Relaxed point defects in VTe4 (P4/mcc)

Each is one defect in a periodic cell, named by the atoms that it adds and removes. Nearby atoms may have rearranged, and its site needn't be the most stable one. Unless it was free, the lattice is the bulk crystal's, which may come from another functional.

One interstitial H atom (HTe16V4, net moment 3 μB), relaxed in r2SCAN+rVV10 with the lattice free:
21
Lattice="0.018 -0.127 7.1636 6.3624 -6.4819 0.1357 6.3769 6.4964 -0.1034" pbc="T T T"
Te 5.345 -1.969 0.065
Te 8.328 -0.83 0.082
Te 10.654 0.959 0.096
Te 7.144 -4.378 0.185
V 6.219 0.238 1.581
V 12.688 -0.002 1.861
H 7.297 -2.142 2.478
Te 7.221 4.403 3.506
Te 4.405 -0.922 3.567
Te 10.621 -0.917 3.624
Te 2.019 0.793 3.625
Te 8.218 0.843 3.575
Te 5.416 2.084 3.576
Te 5.39 -4.581 3.826
Te 7.363 -2.41 4.145
V 12.691 -0.078 5.452
V 6.302 -0.033 5.462
Te 4.198 0.962 7.082
Te 7.254 2.102 7.086
Te 5.442 4.363 7.074
Te 1.997 -0.936 7.173

One interstitial O atom (OTe64V16), relaxed in r2SCAN+rVV10 with the lattice free:
81
Lattice="0 0 14.2964 12.7954 -0.0064 -7.1482 -12.8018 12.8651 14.2964" pbc="T T T"
Te 8.414 0.871 -3.588
Te 4.298 0.744 -0.005
Te 10.759 0.923 -0.005
Te 7.249 1.985 -0.005
Te 5.478 4.343 -0.005
V 6.399 6.393 1.791
Te -0.856 2.026 3.433
Te 1.993 0.869 3.452
Te 0.899 4.417 3.528
Te 8.414 0.871 3.577
Te 5.468 1.995 3.557
Te 7.27 4.346 3.572
Te 4.357 5.513 3.564
Te 2.01 7.335 3.585
V -0.011 0.02 5.315
V -0.026 6.406 5.356
V 6.396 6.389 5.361
Te 10.606 0.801 7.143
Te 4.363 0.878 7.143
Te 0.893 2.032 7.143
Te 7.265 2.025 7.143
Te -0.91 4.367 7.143
Te 5.478 4.366 7.143
Te -4.395 5.488 7.143
Te 2.004 5.483 7.143
Te -2.063 7.272 7.143
Te 4.355 7.289 7.143
Te 0.882 8.413 7.143
Te -0.968 10.686 7.143
V -0.004 12.746 8.745
V -0.026 6.406 8.93
V 6.396 6.389 8.925
V -0.011 0.02 8.971
Te 5.468 1.995 10.729
Te 7.27 4.346 10.713
Te -2.035 5.501 10.731
Te 4.357 5.513 10.721
Te -4.376 7.294 10.717
Te 2.01 7.335 10.7
Te -7.293 8.445 10.73
Te -0.929 8.458 10.704
Te -5.503 10.799 10.711
Te 0.863 10.804 10.697
Te -2.019 11.953 10.683
Te 1.993 0.869 10.834
Te 0.899 4.417 10.757
Te -0.856 2.026 10.852
V 6.399 6.393 12.495
V -0.024 6.47 12.506
V -6.423 12.814 12.497
O 0.384 1.052 14.291
Te 1.562 2.788 14.291
Te -0.793 4.408 14.291
Te -4.352 5.489 14.291
Te 2.05 5.728 14.291
Te -2.072 7.348 14.291
Te 4.466 7.375 14.291
Te -5.481 8.414 14.291
Te 0.829 8.561 14.291
Te -7.257 10.747 14.291
Te -0.946 10.892 14.291
Te -10.645 11.645 14.291
Te -4.384 11.953 14.291
V -0.024 6.47 16.076
V -6.423 12.814 16.085
Te -2.035 5.501 17.851
Te -4.376 7.294 17.864
Te -7.293 8.445 17.852
Te -0.929 8.458 17.878
Te -5.503 10.799 17.871
Te 0.863 10.804 17.885
Te -8.452 11.929 17.86
Te -2.019 11.953 17.899
V -6.422 12.84 19.648
V -0.004 12.746 19.837
Te -5.517 8.47 21.439
Te -7.362 10.825 21.439
Te -4.419 11.91 21.439
Te -10.808 11.98 21.439
V -6.422 12.84 23.231
Te -8.452 11.929 25.019

One interstitial F atom (FTe64V16, net moment 2.2 μB), relaxed in r2SCAN+rVV10 with the lattice free:
81
Lattice="0 0 14.328 12.8638 -0.0068 -7.164 -12.8707 12.9002 14.328" pbc="T T T"
Te 8.452 0.898 -3.582
F 0.782 0.462 -0.006
Te 4.363 0.692 -0.006
Te 10.932 0.948 -0.006
Te 7.298 2.024 -0.006
Te 5.516 4.355 -0.006
V 6.442 6.406 1.814
Te 1.982 0.84 3.393
Te -0.885 2.056 3.476
Te 4.337 5.549 3.547
Te 8.452 0.898 3.571
Te 5.469 2.022 3.56
Te 7.277 4.344 3.58
Te 0.87 4.427 3.559
Te 1.991 7.373 3.601
V 0.013 0.029 5.289
V 6.377 6.367 5.341
V 6.418 0.029 5.359
V -0.063 6.443 5.363
Te 4.377 0.882 7.158
Te 10.655 0.908 7.158
Te 0.868 2.052 7.158
Te 7.271 2.093 7.158
Te -0.939 4.425 7.158
Te 5.458 4.375 7.158
Te -4.437 5.506 7.158
Te 1.972 5.517 7.158
Te -2.124 7.294 7.158
Te 4.334 7.277 7.158
Te 0.805 8.456 7.158
Te -0.973 10.71 7.158
V -0.216 12.763 8.878
V 0.013 0.029 9.028
V 6.418 0.029 8.958
V -0.063 6.443 8.954
V 6.377 6.367 8.976
Te 7.277 4.344 10.737
Te 1.991 7.373 10.716
Te -0.946 8.499 10.723
Te -5.548 10.85 10.724
Te 0.838 10.852 10.671
Te 5.469 2.022 10.757
Te -0.885 2.056 10.841
Te 0.87 4.427 10.758
Te -2.072 5.521 10.756
Te 4.337 5.549 10.77
Te -4.413 7.308 10.75
Te -7.338 8.474 10.757
Te -2.131 11.982 10.794
Te 1.982 0.84 10.924
V 6.442 6.406 12.503
V -0.038 6.481 12.504
V -6.445 12.888 12.509
Te 1.792 3.024 14.322
Te -0.752 4.412 14.322
Te -4.393 5.529 14.322
Te 2.031 5.8 14.322
Te -2.033 7.364 14.322
Te 4.595 7.416 14.322
Te -5.512 8.246 14.322
Te 0.774 8.575 14.322
Te -7.175 10.812 14.322
Te -0.945 11.005 14.322
Te -9.993 11.127 14.322
Te -4.395 12.053 14.322
V -0.038 6.481 16.141
V -6.445 12.888 16.136
Te -2.072 5.521 17.889
Te -4.413 7.308 17.895
Te -7.338 8.474 17.888
Te -0.946 8.499 17.922
Te -5.548 10.85 17.921
Te -8.486 11.983 17.885
Te -2.131 11.982 17.851
Te 0.838 10.852 17.974
V -0.216 12.763 19.767
Te -5.559 8.512 21.486
Te -7.369 10.931 21.486
Te -10.876 12.029 21.486
Te -4.448 12.017 21.486
Te -8.486 11.983 25.088

One interstitial B atom (BTe64V16, net moment 1.5 μB), relaxed in r2SCAN+rVV10 with the lattice free:
81
Lattice="-0.0138 0.0208 14.2273 0.0062 12.8052 -7.0929 -12.8979 12.7954 -14.1915" pbc="T T T"
Te -12.022 23.545 -17.68
V -12.894 19.187 -15.951
Te -10.843 18.285 -14.187
Te -8.464 20.064 -14.223
Te -11.959 21.2 -14.179
Te -11.999 14.827 -14.109
V -12.891 19.185 -12.416
V -6.432 19.189 -12.444
Te -8.514 18.369 -10.656
Te -10.882 13.712 -10.566
Te -11.998 17.171 -10.619
Te -5.579 17.184 -10.645
Te -10.869 20.121 -10.632
Te -12.024 23.576 -10.592
Te -8.686 11.828 -10.524
Te -7.511 14.999 -10.514
V -6.442 12.834 -9.024
V -12.872 12.802 -8.817
V -12.889 19.196 -8.841
Te -4.404 11.915 -7.152
Te -5.515 14.825 -7.155
Te -5.532 8.402 -7.138
Te -7.301 10.775 -7.147
Te -10.8 11.875 -7.089
Te -8.454 13.688 -7.111
Te -2.021 13.699 -7.062
Te -11.93 14.875 -7.084
Te -7.326 17.175 -7.123
Te -10.825 18.35 -7.074
Te -8.468 20.133 -7.111
Te -12.022 21.243 -7.058
V -12.818 12.819 -5.372
V -6.425 12.797 -5.315
V -12.899 19.21 -5.291
V -0.021 12.807 -5.197
Te -4.39 7.274 -3.568
Te -7.318 8.435 -3.579
Te -7.366 14.839 -3.55
Te -5.559 17.163 -3.554
Te -8.491 18.353 -3.55
Te -2.031 5.487 -3.548
Te -0.906 8.411 -3.537
Te -5.516 10.768 -3.547
Te -8.491 11.88 -3.542
Te -2.056 11.912 -3.463
Te -10.83 13.683 -3.504
Te -4.395 13.735 -3.523
Te -11.982 17.202 -3.51
Te -10.893 20.125 -3.511
V -6.449 6.419 -1.792
V -6.454 12.806 -1.779
V -6.42 19.181 -1.761
V -12.863 12.836 -1.67
Te -4.093 11.807 -0.151
Te -0.892 4.363 0.016
Te -4.402 5.518 -0.027
Te -2.044 7.292 0.002
Te -5.575 8.482 0.011
Te -0.827 10.741 0.033
Te -1.938 13.761 0.02
Te -7.342 17.167 0.018
Te -7.349 10.901 0.084
Te -10.915 11.904 0.117
Te -8.609 13.708 0.066
Te -5.666 14.731 0.15
V -6.432 6.389 1.738
B -4.966 12.253 1.821
V -6.863 12.956 2.116
Te -4.316 13.736 3.435
Te -4.404 7.271 3.54
Te -7.381 8.326 3.514
Te -5.56 10.781 3.504
Te -0.923 2.056 3.612
Te -2.037 5.512 3.563
Te -0.918 8.379 3.562
Te -1.828 11.891 3.586
Te -0.875 4.388 7.13
Te -4.393 5.487 7.117
Te -2.047 7.287 7.121
Te -0.923 10.805 7.189
Te -0.824 2.046 10.677

One interstitial Ag atom (AgTe64V16, net moment 5 μB), relaxed in r2SCAN+rVV10 with the lattice free:
81
Lattice="0.0001 0 -14.2896 -0.003 -12.8181 -7.1448 -12.8154 12.8151 14.2895" pbc="T T T"
Te -0.891 -10.766 -17.872
Te -0.895 -8.402 -14.32
Te -4.368 -7.268 -14.301
Te -2.009 -5.483 -14.326
Te -0.897 -1.999 -14.308
V -6.405 -6.383 -12.512
V 0 -6.381 -12.511
Te -0.873 -10.738 -10.722
Te -2.023 -7.27 -10.7
Te -4.383 -5.483 -10.715
Te -0.897 -4.372 -10.697
Te -7.29 -4.347 -10.722
Te -5.506 -1.988 -10.697
Te -2.02 -0.877 -10.715
Te -4.379 0.91 -10.7
V -6.415 -6.386 -8.941
V -6.407 0.024 -8.859
Te -10.788 -0.869 -7.152
Te -7.295 4.406 -7.15
Te -0.909 -8.438 -7.129
Te -4.401 -7.289 -7.146
Te -2.055 -5.492 -7.108
Te -5.555 -4.341 -7.133
Te -7.339 -1.999 -7.121
Te -0.848 -2.019 -7.133
Te -4.348 -0.868 -7.108
Te -8.452 0.947 -7.129
Te -2.002 0.929 -7.146
Te -5.493 2.078 -7.129
Ag -3.201 -3.18 -5.375
V -12.816 0.02 -5.367
V -6.415 0.033 -5.367
Te -2.021 -7.316 -3.613
Te -4.363 -5.532 -3.601
Te -7.31 -4.379 -3.588
Te -0.889 -4.326 -3.625
Te -5.513 -2.034 -3.625
Te -8.46 -0.887 -3.604
Te -2.04 -0.828 -3.601
Te -10.787 0.915 -3.584
Te -4.382 0.956 -3.613
Te -7.327 2.07 -3.604
Te -11.891 4.385 -3.604
Te -5.511 4.406 -3.582
Te -8.431 5.54 -3.584
Te -10.758 7.343 -3.604
V -6.406 0.025 -1.874
V -12.812 6.43 -1.874
V -6.407 -6.394 -1.794
V -12.806 0.023 -1.796
Te -5.505 -4.361 -0.019
Te -7.292 -2.002 -0.034
Te -4.394 -0.877 -0.036
Te -10.759 -0.85 -0.012
Te -8.407 0.929 -0.033
Te -2.035 0.908 -0.012
Te -5.508 2.042 -0.03
Te -11.911 2.062 -0.016
Te -7.307 4.393 -0.016
Te -10.811 5.526 -0.033
Te -8.459 7.305 -0.012
Te -11.926 8.457 -0.034
V -12.798 0.038 1.778
V -6.403 0.021 1.778
V -6.42 6.417 1.778
Te -8.424 -0.873 3.586
Te -10.775 0.926 3.572
Te -7.309 2.027 3.589
Te -11.909 4.429 3.589
Te -5.53 4.378 3.568
Te -8.443 5.529 3.572
Te -10.795 7.328 3.586
Te -11.928 10.802 3.567
V -12.814 0.031 5.351
V -12.811 6.431 5.43
Te -11.923 2.049 7.139
Te -8.43 7.324 7.138
Te -10.766 5.508 7.16
Te -11.879 8.454 7.169
V -12.803 6.422 8.923
Te -11.908 10.834 10.702

One interstitial N atom (NTe64V16, net moment 1.3 μB), relaxed in r2SCAN+rVV10 with the lattice free:
81
Lattice="0.0001 0 14.2568 12.8002 -0.0016 -7.1285 -12.8017 12.8854 14.2569" pbc="T T T"
Te 8.44 0.866 -3.649
Te 4.424 0.877 -0.013
Te 10.788 0.867 -0.013
Te 7.352 1.954 -0.013
Te 5.574 4.293 -0.013
V 6.421 6.378 1.777
Te -0.898 2.047 3.545
Te 2.053 7.322 3.545
Te 2.056 0.915 3.557
Te 8.44 0.866 3.623
Te 5.567 2.04 3.614
Te 0.894 4.394 3.564
Te 7.344 4.393 3.564
Te 4.393 5.501 3.574
V 0.034 0.026 5.324
V 0.011 6.456 5.335
V 6.418 0.12 5.69
Te 10.811 0.897 7.115
Te 4.224 1.205 7.115
Te 0.849 2.106 7.115
Te 7.413 2.206 7.115
Te -0.919 4.442 7.115
Te 5.526 4.443 7.115
Te -4.33 5.52 7.115
Te 2.047 5.552 7.115
Te -2.032 7.366 7.115
Te 4.399 7.361 7.115
Te 0.929 8.479 7.115
Te -0.853 10.828 7.115
V 6.418 0.12 8.54
V 0.034 0.026 8.907
V 0.011 6.456 8.896
Te -5.552 10.847 10.518
Te 5.567 2.04 10.617
Te -7.296 8.44 10.642
Te 2.056 0.915 10.674
Te -0.898 2.047 10.686
Te 0.894 4.394 10.666
Te 7.344 4.393 10.666
Te 4.393 5.501 10.656
Te -2.019 5.57 10.68
Te 2.053 7.322 10.686
Te -4.36 7.37 10.665
Te -0.85 8.506 10.679
Te 0.955 10.859 10.689
Te -2.002 11.976 10.678
V -6.369 12.851 12.401
V -6.364 6.445 12.46
V 0.006 6.442 12.455
V 6.421 6.378 12.453
Te 0.94 2.013 14.244
Te -0.896 4.37 14.244
Te 1.935 5.436 14.244
Te -4.314 5.602 14.244
Te 4.335 7.08 14.244
Te -1.985 7.376 14.244
Te -5.494 8.494 14.244
Te 0.94 8.488 14.244
Te -7.286 10.842 14.244
Te -0.827 10.861 14.244
Te -4.353 11.928 14.244
Te -10.753 11.998 14.244
V -6.364 6.445 16.027
V 0.006 6.442 16.032
V -12.781 12.881 16.036
V -6.369 12.851 16.086
Te -2.019 5.57 17.808
Te -4.36 7.37 17.822
Te -7.296 8.44 17.846
Te -0.85 8.506 17.808
Te 0.956 10.859 17.798
Te -2.002 11.976 17.809
Te -5.552 10.847 17.97
Te -8.355 12.026 17.973
Te -5.616 8.425 21.372
Te -7.971 10.084 21.372
N -6.841 11.84 21.372
Te -4.23 11.975 21.372
Te -10.708 12.107 21.372
Te -8.355 12.026 24.771
V -12.781 12.881 26.708
